Relaxed structures from a DFT study of the reaction Ta-N + H2O → Ta-OH + H-N of one molecule with one Ta-N bond in amorphous Ta3N5

They can include metastable forms, forms that only their symmetry keeps from distorting, and reference structures, such as a clean host or a free molecule. Many lattices were held, and may come from another functional. Learned potentials proposed many of the starting structures, and made any amorphous part.

A cell of the film after the reaction (2 H, 70 N, 1 O and 42 Ta atoms), relaxed in r2SCAN+rVV10:
115
Lattice="11.4739 -0.0054 -0.1285 -0.0057 10.9407 -0.2157 -0.1286 -0.2214 11.2567" pbc="T T T"
N 1.321 8.001 -0.142
Ta 4.034 4.338 -0.033
Ta 6.966 5.032 0.064
N 3.872 7.158 0.266
N 10.743 3.215 0.448
Ta 2.208 1.664 0.571
Ta 11.004 8.617 0.602
N 10.089 10.356 0.601
N 9.883 7.037 0.909
N 5.728 8.781 0.913
N 6.516 0.553 1.039
N 7.58 3.357 0.995
N 7.113 6.703 1.01
N 2.64 3.501 1.083
Ta 10.649 1.364 1.188
Ta 10.956 5.055 1.185
N 3.43 0.43 1.441
N 5.108 5.015 1.446
N 1.23 5.907 1.546
Ta 2.341 7.513 1.538
Ta 5.169 10.451 1.72
N 0.906 1.069 2.149
Ta 5.301 7.072 2.165
N 0.795 8.915 2.33
N 3.521 8.993 2.427
Ta 2.03 10.48 2.539
Ta 8.445 6.766 2.631
N 9.478 1.717 2.702
N 9.461 4.959 2.709
Ta 2.207 4.614 2.835
Ta 8.307 3.24 2.858
N 0.337 4.039 2.874
N 3.479 6.414 2.968
H 8.632 9.157 3.236
Ta 5.326 4.109 3.258
N 7.806 8.547 3.347
H 7.878 0.282 3.375
N 6.708 5.886 3.361
N 6.526 2.605 3.536
N 3.641 3.291 3.575
N 5.55 10.57 3.635
N 10.195 7.492 3.848
N 5.402 7.809 4.229
O 7.965 0.321 4.347
Ta 3.455 8.347 4.336
Ta 10.744 4.245 4.38
Ta 0.141 8.68 4.401
N 2.118 10.27 4.426
N 10.661 10.411 4.535
Ta 9.929 1.244 4.687
N 8.948 3.367 4.838
N 1.988 4.687 4.829
N 1.776 7.484 4.855
Ta 6.732 9.317 4.923
Ta 5.922 1.274 4.988
N -0.015 2.491 5.132
N 5.136 4.694 5.127
Ta 6.231 6.292 5.431
N 8.167 5.913 5.496
N 4.049 1.664 5.632
Ta 3.512 3.732 5.713
N 11.053 5.493 5.844
Ta 9.7 6.969 5.883
N 8.55 8.827 6.033
N 3.939 9.259 6.004
Ta 1.689 6.049 6.168
Ta 3.102 0.124 6.254
N 6.824 2.491 6.309
N 11.306 8.452 6.289
N 6.532 -0.033 6.419
Ta 9.984 10.101 6.534
N 9.529 1.085 6.584
Ta 7.922 3.985 6.635
N 6.221 8.092 6.679
N 3.538 5.83 6.761
Ta 0.475 2.385 7.032
N 1.499 0.759 7.216
N 1.753 3.8 7.2
N 6.502 5.274 7.301
Ta 7.662 1.177 7.651
N 4.374 3.333 7.84
Ta 4.697 9.003 7.844
N 9.56 7.081 7.931
Ta 7.718 8.51 8.058
N 3.832 -0.021 8.247
N 8.535 3.037 8.176
Ta 4.806 5.211 8.175
N 1.09 6.471 8.238
N 11.225 10.299 8.158
N 8.624 10.271 8.262
Ta 0.191 8.288 8.411
N 11.202 2.976 8.577
N 4.287 7.38 8.857
N 2.008 8.987 8.89
Ta 4.525 1.779 8.983
Ta 0.987 4.653 8.96
Ta 1.7 0.007 9.101
N 6.418 1.188 9.148
N 6.13 9.217 9.159
N 2.665 5 9.841
Ta 9.385 6.552 9.822
N 7.636 7.35 9.76
Ta 10.063 10.564 9.822
Ta 9.756 3.31 9.863
Ta 2.59 7.092 9.905
N 10.437 8.455 9.893
N 2.754 1.592 9.98
N 5.484 5.45 10.077
N 8.436 4.779 10.201
N 10.973 5.089 10.178
Ta 5.779 7.612 10.438
N 9.05 1.309 10.539
N 0.483 0.456 10.716
N 5.164 2.725 10.758
Ta 6.963 1.586 11.081

A cell of the film after the reaction (2 H, 70 N, 1 O and 42 Ta atoms), relaxed in r2SCAN+rVV10:
115
Lattice="11.1977 0.3115 -0.0733 0.3127 11.1717 0.2316 -0.0742 0.232 11.2453" pbc="T T T"
Ta 9.107 6.098 0.243
N 5.843 2.748 0.286
Ta 3.992 8.432 0.324
N 0.789 2.857 0.549
Ta 3.375 5.137 0.601
N 7.159 5.27 0.572
Ta 7.939 0.346 0.725
N 6.831 10.161 1.018
N 1.5 0.563 1.146
N 10.837 7.162 1.118
Ta 11.391 11.118 1.064
N 8.137 7.57 1.337
N 9.761 1.289 1.468
N 4.035 6.693 1.459
N 3.73 3.731 1.84
Ta 2.328 2.343 1.937
Ta 10.39 3.559 1.88
Ta 9.604 8.658 2.026
Ta 5.209 10.521 2.102
N 4.038 1.126 2.224
Ta 5.521 2.583 2.153
N 0.485 9.216 2.204
N 7.185 1.382 2.317
N 9.278 5.151 2.304
N 3.752 9.133 2.283
N 0.813 4.246 2.74
Ta 7.446 5.947 2.694
N 6.372 4.256 2.88
Ta 0.42 6.154 3.109
N 9.093 10.249 3.078
N 2.066 7.094 3.348
Ta 8.987 1.09 3.392
Ta 2.004 9.122 3.373
N 10.42 2.564 3.548
N 6.2 7.403 3.526
Ta 4.221 6.853 3.584
N 9.79 7.598 3.706
N 2.164 2.158 3.835
N 5.42 10.481 4.105
Ta 3.583 0.837 4.323
N 4.1 5.219 4.471
N 5.205 2.246 4.626
N 2.423 10.652 4.597
Ta 0.617 3.433 4.719
Ta 6.732 3.669 4.728
N 8.119 2.295 4.779
N 7.807 5.433 4.762
Ta 6.04 8.887 4.925
Ta 9.699 9.315 4.912
N 0.39 5.704 5.046
N 0.645 8.861 5.041
N 4.184 8.017 5.252
N 10.195 11.357 5.269
Ta 9.506 5.971 5.578
N 7.933 9.289 5.674
N 10.178 4.125 5.834
Ta 0.874 10.804 5.946
N 0.455 1.641 6.132
N 2.025 3.719 6.067
Ta 9.486 2.259 6.197
N 3.388 1.045 6.324
Ta 3.678 4.701 6.256
Ta 0.993 7.31 6.253
N 5.712 4.06 6.451
N 10.234 7.94 6.469
Ta 5.027 2.012 6.695
N 6.525 0.75 6.809
N 5.707 9.229 6.934
N 2.915 6.274 7.103
Ta 4.215 8.023 7.313
N 2.244 8.616 7.287
Ta 2.002 2.199 7.39
N 8.189 3.201 7.384
N 8.703 6.041 7.367
H 0.324 5.077 7.457
Ta 7.325 10.112 7.474
Ta 6.96 5.139 7.558
N 9.004 0.699 7.763
O 0.388 5.984 7.818
N 0.472 10.428 7.798
N 3.68 3.301 7.915
H 2.562 5.989 8.031
N 5.689 6.554 8.07
Ta 7.511 1.748 8.454
Ta 9.668 7.432 8.458
N 8.762 9.228 8.711
N 2.403 0.493 8.781
N 5.439 1.673 8.844
N 0.807 2.814 9.001
N 4.023 9.282 9.034
Ta 1.955 9.58 8.962
Ta 10.266 10.56 9.131
N 11.277 8.693 9.191
N 6.792 4.288 9.306
N 6.572 10.32 9.409
Ta 4.658 11.044 9.613
Ta 4.555 3.204 9.804
N 10.386 6.27 9.945
N 8.032 7.17 9.897
Ta 6.072 6.388 10.17
Ta 0.158 4.152 10.294
N 4.445 5.218 10.328
Ta 1.525 1.441 10.353
N 7.937 1.736 10.412
N 0.488 11.036 10.43
Ta 7.534 9.126 10.623
N 3.212 2.358 10.772
N 1.596 5.49 10.811
Ta 0.663 7.21 10.808
N 2.182 8.459 10.765
Ta 7.507 3.708 10.942
N 5.723 8.101 10.885
N 9.482 4.226 11.167
N 9.333 10.169 11.38
N 4.303 10.677 11.431

A cell of the film after the reaction (2 H, 70 N, 1 O and 42 Ta atoms), relaxed in r2SCAN+rVV10:
115
Lattice="11.1977 0.3115 -0.0733 0.3127 11.1717 0.2316 -0.0742 0.232 11.2453" pbc="T T T"
N 6.096 2.707 0.215
N 9.603 4.015 0.228
N 9.292 9.869 0.213
N 7.268 5.159 0.278
Ta 9.015 6.087 0.286
Ta 3.893 8.325 0.322
Ta 3.337 4.98 0.527
N 0.779 2.673 0.605
Ta 7.926 0.376 0.65
N 10.867 7.124 1.06
N 6.778 10.173 1.08
Ta 11.493 11.16 1.092
N 1.649 0.473 1.263
N 9.747 1.238 1.483
N 3.694 6.6 1.454
N 8.156 7.439 1.528
N 3.831 3.724 1.89
Ta 2.387 2.367 1.98
Ta 10.424 3.44 2.002
Ta 9.629 8.663 1.959
Ta 5.683 2.575 2.058
Ta 5.132 10.518 2.075
N 4.15 1.166 2.239
N 3.713 9.067 2.238
N 0.433 9.235 2.179
N 7.203 1.291 2.317
N 9.475 5.162 2.595
N 0.888 4.085 2.719
N 6.582 4.187 2.99
Ta 0.182 5.957 3.046
Ta 7.533 5.873 3.103
N 9.005 10.109 3.166
Ta 1.99 9.182 3.327
Ta 9.011 0.936 3.393
Ta 4.009 6.745 3.54
N 6.023 7.21 3.547
N 1.812 7.148 3.577
N 10.425 2.468 3.725
N 9.893 7.59 3.73
N 2.284 2.17 3.9
N 5.397 10.402 4.056
Ta 3.722 0.841 4.356
N 3.708 5.201 4.547
N 2.463 10.684 4.558
N 5.284 2.149 4.7
N 8.098 2.069 4.672
Ta 0.74 3.304 4.755
Ta 6.765 3.456 4.892
Ta 5.897 8.76 4.873
Ta 9.63 9.287 4.855
N 0.406 5.466 4.987
N 0.594 8.924 4.956
N 7.766 5.494 5.054
N 3.971 8.045 5.119
N 10.216 11.245 5.311
N 7.847 9.041 5.632
Ta 1.27 7.176 5.741
Ta 9.653 5.833 5.755
Ta 9.576 2.132 5.997
N 10.239 3.996 6.006
Ta 1.057 10.546 5.998
N 0.552 1.488 6.099
N 1.941 3.686 6.282
N 3.429 1.022 6.353
N 5.499 4.151 6.383
Ta 3.522 4.803 6.414
N 10.639 7.584 6.538
Ta 4.955 2.067 6.83
N 7.813 3.204 6.835
N 5.532 9.195 6.845
N 6.553 0.689 6.864
N 2.71 6.457 7.053
N 2.2 9.074 7.093
Ta 3.918 8.123 7.235
Ta 6.926 5.236 7.325
Ta 1.92 2.078 7.414
Ta 7.207 10.016 7.355
N 8.787 6.016 7.519
N 9.218 1.101 7.728
N 0.435 10.549 7.926
N 3.713 3.264 8.001
N 5.738 6.583 8.027
Ta 7.511 1.886 8.239
H 9.452 3.846 8.197
N 8.961 9.487 8.246
Ta 9.717 7.729 8.336
N 2.514 0.413 8.821
N 5.442 1.541 8.868
N 0.933 2.609 9.102
N 6.79 4.156 9.055
H 9.703 5.658 9.119
N 3.884 9.075 9.122
Ta 1.848 9.618 9.066
Ta 10.221 10.83 9.084
O 9.479 3.684 9.159
N 11.285 8.618 9.18
N 6.584 10.031 9.357
Ta 4.713 10.84 9.566
Ta 4.651 3.175 9.8
N 10.341 6.136 9.791
Ta 6.133 6.32 10.042
N 8.126 7.407 9.991
N 8.003 1.593 10.248
Ta 0.067 3.903 10.325
N 4.521 5.2 10.333
Ta 1.771 1.349 10.435
N 0.566 10.955 10.488
Ta 7.756 3.645 10.651
Ta 0.665 7.062 10.734
N 1.536 5.3 10.752
N 2.041 8.42 10.836
N 3.27 2.518 10.903
Ta 7.318 9.067 10.857
N 5.647 7.907 11.03
N 4.238 10.632 11.376

A cell of the film after the gas was taken out (70 N and 42 Ta atoms), relaxed in r2SCAN+rVV10:
112
Lattice="11.1977 0.3115 -0.0733 0.3127 11.1717 0.2316 -0.0742 0.232 11.2453" pbc="T T T"
N 9.379 9.886 0.146
Ta 9.116 6.052 0.188
N 5.834 2.7 0.34
Ta 3.932 8.36 0.372
N 0.779 2.794 0.525
N 7.201 5.215 0.615
Ta 3.286 5.049 0.652
Ta 7.934 0.318 0.8
N 10.872 7.132 1.024
N 6.816 10.145 1.03
Ta 11.431 11.139 1.111
N 1.553 0.532 1.196
N 8.175 7.523 1.342
N 9.79 1.302 1.506
N 3.776 6.648 1.549
Ta 10.413 3.529 1.847
N 3.749 3.686 1.904
Ta 9.668 8.622 1.899
Ta 2.309 2.332 1.96
Ta 5.178 10.488 2.104
Ta 5.521 2.552 2.219
N 0.524 9.188 2.165
N 4.047 1.092 2.252
N 9.408 5.191 2.281
N 3.725 9.092 2.305
N 7.211 1.383 2.352
N 0.902 4.163 2.646
Ta 7.487 5.896 2.724
N 6.376 4.24 2.932
N 9.084 10.249 3.027
Ta 0.337 6.032 3.073
Ta 2.012 9.141 3.382
Ta 9.025 1.124 3.455
N 6.182 7.286 3.529
N 10.391 2.631 3.581
Ta 4.169 6.787 3.637
N 1.907 7.126 3.704
N 9.886 7.656 3.655
N 2.192 2.142 3.876
N 5.467 10.42 4.087
Ta 3.653 0.842 4.349
N 5.238 2.194 4.63
N 3.986 5.211 4.594
N 2.458 10.639 4.603
Ta 0.64 3.317 4.733
N 7.942 5.336 4.706
Ta 9.656 9.408 4.706
Ta 6.782 3.656 4.766
N 8.134 2.239 4.857
N 0.29 5.446 4.923
Ta 6.069 8.81 4.904
N 0.523 8.926 5.024
N 4.172 8.076 5.176
N 10.224 11.373 5.271
Ta 9.602 5.759 5.711
N 8.019 9.181 5.695
Ta 1.213 7.233 5.925
Ta 0.992 10.604 6.024
N 0.514 1.54 6.115
N 10.209 3.966 6.051
N 1.982 3.755 6.163
N 3.398 1.063 6.342
Ta 9.489 2.114 6.29
N 5.682 4.091 6.409
Ta 3.589 4.802 6.445
Ta 5.014 2.039 6.737
N 10.686 7.396 6.705
N 6.432 0.67 6.848
N 5.751 9.06 6.914
N 2.749 6.433 7.046
N 2.18 8.908 7.062
Ta 4.07 8.051 7.245
Ta 1.951 2.19 7.364
N 8.095 3.114 7.427
N 8.586 6.062 7.392
Ta 7.31 10.045 7.463
Ta 6.89 5.086 7.615
N 8.913 0.613 7.778
N 0.393 10.498 7.892
N 3.715 3.318 7.964
N 5.593 6.466 8.131
Ta 9.624 7.442 8.433
Ta 7.448 1.67 8.503
N 8.738 9.197 8.736
N 2.406 0.456 8.801
N 5.389 1.606 8.896
N 3.962 9.236 8.942
Ta 1.905 9.601 8.939
N 0.79 2.724 9
N 11.264 8.691 9.184
Ta 10.236 10.536 9.191
N 6.725 4.229 9.364
N 6.53 10.215 9.407
Ta 4.648 10.961 9.602
Ta 4.543 3.177 9.848
N 10.416 6.209 9.772
N 7.987 7.141 9.939
Ta 6.036 6.34 10.2
Ta 0.136 4.074 10.257
Ta 1.555 1.399 10.364
N 7.936 1.674 10.456
N 4.441 5.179 10.461
N 0.477 11.019 10.49
N 1.579 5.399 10.735
Ta 0.692 7.151 10.716
N 2.172 8.429 10.709
Ta 7.491 9.084 10.666
N 3.187 2.38 10.845
Ta 7.482 3.646 10.979
N 5.663 8.032 10.98
N 9.478 4.206 11.149
N 4.262 10.595 11.422

A cell of the film after the reaction (2 H, 70 N, 1 O and 42 Ta atoms), relaxed in r2SCAN+rVV10:
115
Lattice="11.4739 -0.0054 -0.1285 -0.0057 10.9407 -0.2157 -0.1286 -0.2214 11.2567" pbc="T T T"
Ta 4.005 4.285 -0.062
N 1.257 8.017 -0.119
Ta 6.922 5.011 0.055
N 3.826 7.217 0.28
Ta 2.252 1.616 0.586
N 10.559 3.186 0.582
Ta 10.964 8.63 0.611
N 10.064 10.399 0.577
N 6.435 0.523 0.87
N 9.865 7.034 0.944
N 5.717 8.774 0.946
N 7.539 3.298 0.952
N 7.058 6.666 1.042
N 2.6 3.471 1.077
Ta 10.945 5.069 1.195
Ta 10.731 1.304 1.265
N 5.022 4.989 1.446
N 1.25 5.891 1.486
N 3.48 0.462 1.59
Ta 2.308 7.532 1.554
Ta 5.247 10.458 1.76
Ta 5.266 7.094 2.212
N 0.942 1.096 2.264
N 0.759 8.92 2.349
N 3.531 8.99 2.504
Ta 8.432 6.793 2.623
Ta 2.03 10.452 2.604
Ta 8.405 3.154 2.725
N 9.422 4.92 2.7
N 9.465 1.548 2.785
Ta 2.231 4.661 2.82
N 0.341 4.116 2.915
N 3.408 6.427 3.001
H 3.606 2.306 3.058
Ta 5.466 4.125 3.241
N 7.74 8.424 3.332
N 6.588 2.577 3.443
N 6.607 5.829 3.39
N 3.667 3.238 3.483
N 5.869 10.606 3.639
N 10.158 7.489 3.863
N 5.317 7.797 4.259
Ta 10.677 4.245 4.371
Ta 3.356 8.318 4.412
Ta 0.06 8.716 4.424
N 2.041 10.192 4.476
N 10.488 10.428 4.565
Ta 9.749 1.298 4.844
H 1.345 2.058 4.799
N 8.844 3.332 4.798
N 2.084 4.647 4.814
Ta 6.876 9.209 4.794
Ta 6.244 1.336 4.936
N 1.65 7.461 4.931
N 11.313 2.481 5.01
N 5.067 4.576 5.103
O 2.244 1.913 5.216
Ta 6.056 6.251 5.441
N 8.046 5.949 5.492
N 7.778 0.268 5.749
N 4.498 1.474 5.77
Ta 3.449 3.526 5.756
N 11.021 5.492 5.795
Ta 9.627 6.948 5.888
N 3.933 9.344 5.978
N 8.52 8.713 6.058
Ta 3.099 0.213 6.228
Ta 1.709 5.969 6.191
N 11.191 8.498 6.325
N 6.846 2.506 6.5
Ta 9.903 10.107 6.533
Ta 7.875 4.07 6.613
N 3.602 5.944 6.702
N 6.178 8.163 6.68
N 9.957 1.244 6.881
Ta 0.396 2.287 7.082
N 1.641 3.872 7.199
N 6.417 5.299 7.329
N 1.51 0.756 7.359
Ta 7.96 1.352 7.724
N 4.26 3.329 7.781
Ta 4.625 8.964 7.843
N 9.539 7.002 7.955
N 8.675 3.223 8.125
Ta 7.662 8.479 8.062
N 3.803 -0.05 8.242
Ta 4.719 5.224 8.18
N 8.576 10.234 8.23
N 11.209 10.285 8.203
N 1.066 6.476 8.252
Ta 0.115 8.276 8.42
N 11.308 2.908 8.723
Ta 4.551 1.742 8.878
N 4.237 7.344 8.876
N 1.978 8.95 8.901
N 6.44 1.187 8.988
Ta 0.995 4.632 8.954
Ta 1.707 -0.031 9.163
N 6.057 9.203 9.155
N 2.678 4.994 9.826
Ta 9.331 6.531 9.843
N 7.593 7.356 9.797
Ta 10.017 10.571 9.794
Ta 9.798 3.328 9.908
Ta 2.531 7.107 9.915
N 10.361 8.459 9.903
N 2.875 1.503 10.053
N 5.438 5.461 10.088
N 8.391 4.766 10.214
N 10.949 5.074 10.238
N 8.967 1.338 10.279
Ta 5.726 7.603 10.457
N 5.194 2.747 10.65
N 0.493 0.475 10.803
Ta 6.918 1.58 10.957

A cell of the film after the reaction (2 H, 70 N, 1 O and 42 Ta atoms), relaxed in r2SCAN+rVV10:
115
Lattice="11.1977 0.3115 -0.0733 0.3127 11.1717 0.2316 -0.0742 0.232 11.2453" pbc="T T T"
Ta 9.106 6.052 0.127
N 5.754 2.743 0.362
N 0.688 2.758 0.443
Ta 3.86 8.151 0.46
Ta 3.095 4.946 0.61
N 7.129 5.255 0.603
Ta 7.944 0.29 0.793
N 10.755 7.091 0.915
N 6.769 10.188 1.028
Ta 11.416 11.128 1.128
N 1.579 0.48 1.177
N 2.144 6.582 1.226
N 8.116 7.551 1.287
H 5.416 5.971 1.389
N 9.816 1.344 1.47
O 4.519 6.307 1.626
Ta 10.395 3.537 1.763
Ta 2.244 2.278 1.894
Ta 9.665 8.558 1.874
N 3.742 3.734 2.083
N 0.574 9.093 2.097
Ta 5.117 10.417 2.057
N 4.067 1.066 2.183
Ta 5.596 2.495 2.236
N 9.383 5.184 2.208
N 7.271 1.41 2.359
N 3.771 8.866 2.38
N 0.961 4.172 2.486
Ta 7.568 5.899 2.703
Ta 0.622 6.112 2.77
N 6.428 4.222 2.903
N 9.181 10.306 2.942
H 3.693 4.195 3.018
Ta 9.071 1.178 3.427
Ta 2.009 9.114 3.379
N 10.419 2.691 3.512
N 6.319 7.362 3.579
N 9.861 7.662 3.627
N 2.195 2.134 3.806
Ta 4.298 6.893 3.764
N 2.076 7.154 3.876
N 5.478 10.427 4.047
Ta 3.698 0.856 4.301
N 2.463 10.647 4.534
N 5.233 2.188 4.598
N 4.149 5.222 4.586
Ta 9.736 9.462 4.63
Ta 0.655 3.399 4.66
Ta 6.823 3.689 4.745
N 7.963 5.331 4.696
N 0.357 5.482 4.698
N 8.188 2.281 4.881
Ta 6.234 8.88 4.898
N 0.541 8.93 5.033
N 4.354 8.125 5.243
N 10.287 11.431 5.222
Ta 9.707 5.838 5.577
N 8.15 9.324 5.673
Ta 1.316 7.212 5.908
N 10.251 4.035 5.971
Ta 1.011 10.67 5.958
N 0.518 1.601 6.064
N 2.051 3.763 6.076
N 3.391 1.048 6.308
Ta 9.544 2.172 6.305
N 5.748 4.025 6.434
Ta 3.65 4.789 6.436
Ta 5.02 2.018 6.741
N 10.786 7.304 6.703
N 6.442 0.698 6.875
N 6.002 8.953 6.938
N 2.829 6.413 7.017
N 2.247 8.814 6.98
Ta 1.976 2.207 7.312
N 8.609 6.102 7.296
Ta 4.278 7.998 7.252
N 8.212 3.152 7.52
Ta 7.449 10.083 7.486
Ta 6.987 5.043 7.591
N 8.913 0.585 7.786
N 0.498 10.547 7.862
N 3.702 3.324 7.958
N 5.598 6.43 8.057
Ta 9.678 7.41 8.389
Ta 7.469 1.674 8.526
N 4.113 9.409 8.649
N 8.807 9.175 8.748
Ta 2.029 9.538 8.755
N 2.494 0.507 8.86
N 5.369 1.636 8.944
N 0.765 2.655 8.922
N 11.356 8.714 9.223
Ta 10.348 10.488 9.169
N 6.657 4.242 9.361
N 6.614 10.266 9.422
Ta 4.718 10.934 9.635
N 10.414 6.213 9.753
Ta 4.493 3.247 9.863
N 7.953 7.138 9.882
Ta 0.07 4.021 10.14
Ta 6.009 6.357 10.098
Ta 1.546 1.386 10.322
N 1.59 5.228 10.408
N 2.401 8.302 10.364
N 7.883 1.702 10.488
N 4.377 5.261 10.508
N 0.371 11.17 10.518
Ta 0.865 7.054 10.736
Ta 7.525 9.056 10.65
N 5.591 8.028 10.92
N 3.075 2.66 10.974
Ta 7.419 3.672 10.987
N 9.398 4.22 11.093
N 9.276 10.12 11.38
N 4.152 10.355 11.405

A cell of the film after the gas was taken out (70 N and 42 Ta atoms), relaxed in r2SCAN+rVV10:
112
Lattice="11.1977 0.3115 -0.0733 0.3127 11.1717 0.2316 -0.0742 0.232 11.2453" pbc="T T T"
Ta 9.117 5.999 0.143
Ta 3.931 8.554 0.202
N 9.364 9.843 0.153
N 5.794 2.68 0.336
Ta 2.862 4.667 0.399
N 0.97 3.022 0.477
N 7.184 5.186 0.6
Ta 7.911 0.294 0.83
N 10.803 7.012 0.974
N 1.505 0.522 1.145
N 6.797 10.11 1.077
Ta 11.372 11.095 1.084
N 2.205 6.252 1.285
N 8.159 7.507 1.291
N 9.805 1.308 1.458
Ta 10.425 3.533 1.805
N 3.694 3.639 1.905
Ta 9.682 8.517 1.95
Ta 2.306 2.252 2.011
N 0.557 9.074 2.104
Ta 5.194 10.41 2.149
Ta 5.427 2.603 2.196
N 9.335 5.086 2.218
N 3.807 8.874 2.214
N 4.036 1.021 2.266
N 7.248 1.424 2.334
N 0.917 4.099 2.68
Ta 7.489 5.902 2.68
Ta 0.721 6.066 2.768
N 6.34 4.254 2.893
N 9.162 10.265 2.99
Ta 2.03 9.122 3.333
Ta 9.039 1.173 3.425
N 10.452 2.599 3.519
N 6.223 7.345 3.471
N 9.797 7.621 3.69
Ta 4.247 6.829 3.818
N 2.194 2.096 3.921
N 2.127 7.201 3.855
N 5.502 10.374 4.108
Ta 3.654 0.824 4.364
N 5.23 2.186 4.647
N 4.123 5.151 4.589
N 2.487 10.579 4.564
Ta 0.649 3.415 4.703
Ta 6.777 3.715 4.726
N 7.931 5.358 4.652
Ta 9.697 9.459 4.702
N 0.418 5.56 4.755
N 8.17 2.33 4.851
Ta 6.223 8.809 4.918
N 0.521 8.92 5.013
N 4.408 7.938 5.328
N 10.222 11.41 5.263
Ta 9.683 5.914 5.511
N 8.094 9.192 5.74
N 10.212 4.076 5.883
Ta 1.292 7.209 5.918
Ta 0.965 10.645 5.974
N 0.494 1.577 6.112
N 2.013 3.755 6.131
Ta 9.528 2.218 6.271
N 3.415 1.025 6.363
Ta 3.631 4.777 6.433
N 5.773 4.078 6.459
Ta 5.046 2.029 6.71
N 10.756 7.357 6.707
N 6.49 0.702 6.862
N 5.806 9.114 6.929
N 2.818 6.406 7.019
N 2.295 8.82 7.038
Ta 1.961 2.176 7.325
N 8.592 6.114 7.253
Ta 4.268 7.948 7.409
N 8.246 3.172 7.518
Ta 7.368 10.073 7.52
Ta 6.969 5.088 7.64
N 8.93 0.583 7.784
N 0.426 10.463 7.833
N 3.728 3.314 7.93
N 5.59 6.458 8.173
Ta 9.631 7.397 8.402
Ta 7.506 1.686 8.508
N 2.419 0.432 8.799
N 8.761 9.158 8.767
Ta 1.936 9.519 8.803
N 5.416 1.622 8.884
N 0.739 2.616 8.936
N 4.052 9.234 8.995
N 11.317 8.678 9.222
Ta 10.272 10.486 9.181
N 6.704 4.206 9.386
N 6.569 10.202 9.451
Ta 4.706 11.014 9.555
Ta 4.573 3.247 9.785
N 10.362 6.207 9.767
N 7.932 7.106 9.909
Ta 0.106 4.028 10.118
N 1.575 5.335 10.073
Ta 1.577 1.359 10.32
Ta 5.989 6.289 10.28
N 7.901 1.636 10.469
N 0.349 11.155 10.479
N 4.359 5.21 10.582
N 2.19 8.458 10.586
Ta 0.813 7.056 10.732
Ta 7.553 9.029 10.691
N 3.151 2.532 10.757
Ta 7.461 3.596 11.006
N 9.478 4.148 11.09
N 5.595 7.963 11.093
N 4.262 10.7 11.383
